Relaxed structures: I4/mmm Na3PaF8(110) on Cc Cu2SiS3(010)

1 cell of Na3PaF8(110) on 1 of Cu2SiS3(010), with [1-1-1] along [001]; the film is strained by −3.1% and −5.0% in the plane and +4.0% along its normal. The learned potential PET-MAD placed the film on the substrate, for up to three pairs of terminations. DFT then relaxed up to 6 Å on each side of the interface, with the rest of the substrate held and the rest of the film rigid, and the same atoms of each slab alone.

The interface (16 Cu, 40 F, 15 Na, 5 Pa, 24 S and 8 Si atoms), relaxed in r2SCAN+rVV10:
108
Lattice="6.2664 0 0 -1.9758 5.9656 0 0 0 56" pbc="T T F"
S 0.128 2.326 6.972
S 2.093 5.192 7.104
Si 1.754 3.282 7.819
Cu 5.871 0.334 7.85
S 3.193 2.322 8.989
Cu -0.787 2.967 8.954
Cu 1.22 5.957 9.08
S -0.974 5.27 9.256
Si 0.097 0.13 10.945
Cu 2.164 2.993 10.895
S 0.008 2.228 10.982
S 2.293 5.309 11.052
S -0.844 5.3 12.74
Si 3.219 0.141 12.838
S 3.131 2.234 12.834
Cu -0.987 2.99 12.87
S 2.131 5.275 14.544
Cu 6.254 0.014 14.611
Cu 2.132 2.997 14.725
S -0.014 2.292 14.792
Cu 3.134 0.007 16.466
Si -0.903 3.124 16.497
S -0.99 5.216 16.502
S 3.277 2.317 16.596
S 0.144 2.317 18.274
Cu 0.001 0.007 18.403
Si 2.231 3.124 18.372
S 2.143 5.216 18.367
S 3.119 2.292 20.078
Cu 5.266 2.997 20.144
Cu 3.12 0.014 20.259
S -1.002 5.275 20.325
Si 0.085 0.141 22.031
S -0.002 2.234 22.036
Cu 2.146 2.99 21.999
S 2.289 5.3 22.129
S -0.866 5.315 23.848
Si 3.223 0.13 23.921
S 3.109 2.226 23.915
Cu 5.237 3.021 23.897
S 2.133 5.253 25.639
Cu 0.029 0.047 25.849
S -0.038 2.333 25.798
Cu 2.167 2.913 25.891
Cu 2.687 0.39 27.001
Si 5.243 3.03 27.514
S -1.035 5.16 27.816
S 3.241 2.396 27.861
F -0.026 2.517 28.688
Na 1.455 4.304 29.193
F 4.843 0.127 29.694
Na 2.979 1.721 30.75
F 0.321 5.451 30.724
F 4.869 3.163 30.775
Pa 4.387 5.258 30.961
F 2.572 3.979 31.14
F 0.663 1.345 31.163
F 5.205 0.08 32.611
Na 5.435 2.278 32.931
F -0.995 4.646 32.873
F 3.167 1.563 33.03
Na 1.254 5.147 32.964
F 1.141 3.029 33.411
F 4.434 2.808 34.931
F 0.426 5.945 34.949
Pa 2.328 2.175 34.997
F 2.481 4.358 35.046
F 0.309 1.339 35.05
Na 4.568 5.094 35.071
F 3.357 1.437 36.815
F 1.323 2.904 36.822
Na 5.472 2.175 36.974
Na 1.351 5.152 36.972
F -0.762 4.421 37.126
F 3.461 5.892 37.129
F 0.192 1.387 38.947
Na 2.34 2.171 38.948
F 4.491 2.96 38.945
F 2.401 4.457 38.948
Pa 4.483 5.155 38.946
F 0.301 5.845 38.947
F -0.764 4.42 40.763
F 3.468 5.887 40.77
Na 5.472 2.169 40.92
Na 1.351 5.157 40.922
F 3.359 1.438 41.074
F 1.316 2.909 41.077
F 0.255 1.475 42.896
Pa 2.338 2.172 42.894
F 4.422 2.862 42.895
F 2.337 4.37 42.895
Na 4.485 5.154 42.896
F 0.37 5.943 42.893
F 3.353 1.446 44.737
F 1.326 2.897 44.741
Na 5.473 2.171 45.005
Na 1.359 5.153 44.968
F -0.742 4.471 45.194
F 3.458 5.839 45.196
Na 2.342 2.179 46.623
F 2.33 0.016 47.014
F 0.257 1.375 46.978
F 4.43 2.969 46.97
F 2.36 4.338 47.021
Pa 4.495 5.154 47.051
F -0.658 4.439 48.8
Na 1.364 5.169 48.777
F 3.406 5.843 48.825

The strained slab of I4/mmm Na3PaF8(110) alone (40 F, 15 Na and 5 Pa atoms), relaxed in r2SCAN+rVV10:
60
Lattice="6.2664 0 0 -1.9758 5.9656 0 0 0 33.6" pbc="T T F"
F 3.009 4.363 6.907
F -0.671 4.985 6.884
Na 0.902 3.722 7.745
F 0.626 1.341 8.238
F 4.428 0.478 8.514
Pa 4.2 5.184 8.481
Na 2.694 1.63 8.944
F 4.995 3.205 8.947
F 2.532 3.841 9.316
F -0.052 5.4 9.465
F 3.862 5.68 10.683
Na 5.455 1.96 10.781
Na 1.562 5.081 10.933
F 3.3 1.399 11.061
F 1.116 2.873 11.271
F 4.414 2.809 12.819
Pa 2.314 2.099 12.911
F 2.42 4.292 12.934
Na 4.509 5.067 12.947
F 0.36 5.861 12.857
F 0.284 1.307 13.008
F 3.353 1.386 14.722
F 1.318 2.854 14.729
Na 5.467 2.124 14.88
Na 1.347 5.102 14.879
F -0.767 4.37 15.033
F 3.457 5.842 15.036
F 0.187 1.337 16.854
Na 2.335 2.121 16.855
F 4.487 2.91 16.852
F 2.396 4.407 16.855
Pa 4.479 5.105 16.853
F 0.297 5.795 16.854
F -0.768 4.369 18.669
F 3.464 5.837 18.677
Na 5.468 2.119 18.827
Na 1.346 5.107 18.828
F 3.354 1.387 18.981
F 1.311 2.859 18.984
F 0.251 1.424 20.803
Pa 2.333 2.122 20.801
F 4.418 2.812 20.802
F 2.332 4.32 20.802
Na 4.481 5.104 20.803
F 0.366 5.892 20.8
F 3.348 1.395 22.643
F 1.321 2.846 22.648
Na 5.469 2.121 22.912
Na 1.354 5.103 22.874
F -0.747 4.42 23.101
F 3.454 5.789 23.103
Na 2.337 2.129 24.53
F 0.253 1.324 24.884
F 4.425 2.919 24.877
F 2.356 4.288 24.928
F 0.35 5.931 24.921
Pa 4.49 5.104 24.957
F -0.663 4.389 26.707
Na 1.359 5.119 26.684
F 3.401 5.793 26.732
